Relaxed structures from a DFT study of Ag (Fm-3m); in shear on (001) along [100]

They can include metastable forms, forms that only their symmetry keeps from distorting, and reference structures, such as a clean host or a free molecule. Many lattices were held, and may come from another functional.

The crystal (Ag), relaxed in r2SCAN with its shear strain held at 1.4% and its other strains free:
{"group": "Immm", "cell": {"a": 2.884, "b": 2.924, "c": 4.105}, "sites": [["Ag", "2a", 0, 0, 0]]}

The crystal (Ag), relaxed in r2SCAN with its shear strain held at 3.5% and its other strains free:
{"group": "C2/m", "cell": {"a": 4.113, "b": 4.085, "c": 2.862, "beta": 133.9}, "sites": [["Ag", "2a", 0, 0, 0]]}

The crystal (Ag), relaxed in r2SCAN with its shear strain held at 7% and its other strains free:
{"group": "C2/m", "cell": {"a": 4.136, "b": 4.028, "c": 2.838, "beta": 132.69}, "sites": [["Ag", "2a", 0, 0, 0]]}

The crystal (Ag), relaxed in r2SCAN with its shear strain held at 14% and its other strains free:
{"group": "C2/m", "cell": {"a": 4.317, "b": 3.75, "c": 2.86, "beta": 130.86}, "sites": [["Ag", "2a", 0, 0, 0]]}

The crystal (Ag), relaxed in r2SCAN with its shear strain held at 8.75% and its other strains free:
{"group": "C2/m", "cell": {"a": 4.163, "b": 3.984, "c": 2.833, "beta": 132.16}, "sites": [["Ag", "2a", 0, 0, 0]]}

The crystal (Ag), relaxed in r2SCAN with its shear strain held at 12.25% and its other strains free:
{"group": "C2/m", "cell": {"a": 4.244, "b": 3.856, "c": 2.84, "beta": 131.2}, "sites": [["Ag", "2a", 0, 0, 0]]}

The crystal (Ag), relaxed in r2SCAN with its shear strain held at 11.37% and its other strains free:
{"group": "C2/m", "cell": {"a": 4.217, "b": 3.896, "c": 2.835, "beta": 131.41}, "sites": [["Ag", "2a", 0, 0, 0]]}

The crystal (Ag), relaxed in r2SCAN with its shear strain held at 10.5% and its other strains free:
{"group": "C2/m", "cell": {"a": 4.195, "b": 3.931, "c": 2.832, "beta": 131.64}, "sites": [["Ag", "2a", 0, 0, 0]]}

The crystal (Ag), relaxed in PBEsol with its shear strain held at 1.4% and its other strains free:
{"group": "C2/m", "cell": {"a": 4.056, "b": 4.051, "c": 2.849, "beta": 134.58}, "sites": [["Ag", "2a", 0, 0, 0]]}

The crystal (Ag), relaxed in PBEsol with its shear strain held at 3.5% and its other strains free:
{"group": "C2/m", "cell": {"a": 4.063, "b": 4.032, "c": 2.827, "beta": 133.91}, "sites": [["Ag", "2a", 0, 0, 0]]}

The crystal (Ag), relaxed in PBEsol with its shear strain held at 7% and its other strains free:
{"group": "C2/m", "cell": {"a": 4.085, "b": 3.98, "c": 2.802, "beta": 132.7}, "sites": [["Ag", "2a", 0, 0, 0]]}

The crystal (Ag), relaxed in PBEsol with its shear strain held at 14% and its other strains free:
{"group": "C2/m", "cell": {"a": 4.264, "b": 3.703, "c": 2.825, "beta": 130.87}, "sites": [["Ag", "2a", 0, 0, 0]]}

The crystal (Ag), relaxed in PBEsol with its shear strain held at 8.75% and its other strains free:
{"group": "C2/m", "cell": {"a": 4.11, "b": 3.937, "c": 2.797, "beta": 132.17}, "sites": [["Ag", "2a", 0, 0, 0]]}

The crystal (Ag), relaxed in PBEsol with its shear strain held at 12.25% and its other strains free:
{"group": "C2/m", "cell": {"a": 4.188, "b": 3.814, "c": 2.802, "beta": 131.21}, "sites": [["Ag", "2a", 0, 0, 0]]}

The crystal (Ag), relaxed in PBEsol with its shear strain held at 10.5% and its other strains free:
{"group": "C2/m", "cell": {"a": 4.144, "b": 3.883, "c": 2.797, "beta": 131.66}, "sites": [["Ag", "2a", 0, 0, 0]]}

The crystal (Ag), relaxed in RPBE with its shear strain held at 1.4% and its other strains free:
{"group": "Immm", "cell": {"a": 2.958, "b": 2.999, "c": 4.211}, "sites": [["Ag", "2a", 0, 0, 0]]}

The crystal (Ag), relaxed in RPBE with its shear strain held at 3.5% and its other strains free:
{"group": "C2/m", "cell": {"a": 4.217, "b": 4.195, "c": 2.934, "beta": 133.91}, "sites": [["Ag", "2a", 0, 0, 0]]}

The crystal (Ag), relaxed in RPBE with its shear strain held at 7% and its other strains free:
{"group": "C2/m", "cell": {"a": 4.239, "b": 4.139, "c": 2.909, "beta": 132.68}, "sites": [["Ag", "2a", 0, 0, 0]]}

The crystal (Ag), relaxed in RPBE with its shear strain held at 14% and its other strains free:
{"group": "C2/m", "cell": {"a": 4.418, "b": 3.865, "c": 2.927, "beta": 130.84}, "sites": [["Ag", "2a", 0, 0, 0]]}

The crystal (Ag), relaxed in RPBE with its shear strain held at 8.75% and its other strains free:
{"group": "C2/m", "cell": {"a": 4.266, "b": 4.094, "c": 2.903, "beta": 132.15}, "sites": [["Ag", "2a", 0, 0, 0]]}

The crystal (Ag), relaxed in RPBE with its shear strain held at 12.25% and its other strains free:
{"group": "C2/m", "cell": {"a": 4.347, "b": 3.968, "c": 2.909, "beta": 131.19}, "sites": [["Ag", "2a", 0, 0, 0]]}

The crystal (Ag), relaxed in RPBE with its shear strain held at 10.5% and its other strains free:
{"group": "C2/m", "cell": {"a": 4.298, "b": 4.04, "c": 2.903, "beta": 131.62}, "sites": [["Ag", "2a", 0, 0, 0]]}
